Relaxed surfaces of La2Te5Bi (Amm2)

Miller indices refer to the conventional cell with roughly a = 4.4 Å, b = 4.4 Å, c = 26.2 Å. A slab's termination, or an adsorbate's site, needn't be the most stable one. Unless it was free, the lattice is the bulk crystal's, which may come from another functional.

A (001) slab (1 Bi, 2 La and 5 Te atoms), relaxed in r2SCAN+rVV10 with the first 4 atoms held:
8
Lattice="4.4045 0 0 0 4.4148 0 0 0 25.5646" pbc="T T F"
La 0 0 10.857
Te 2.202 2.207 11.749
Te 0 0 14.197
La 2.202 2.207 15.123
Bi 0 2.207 7.832
Te 2.202 0 8.328
Te 2.202 0 17.754
Te 0 2.207 17.756
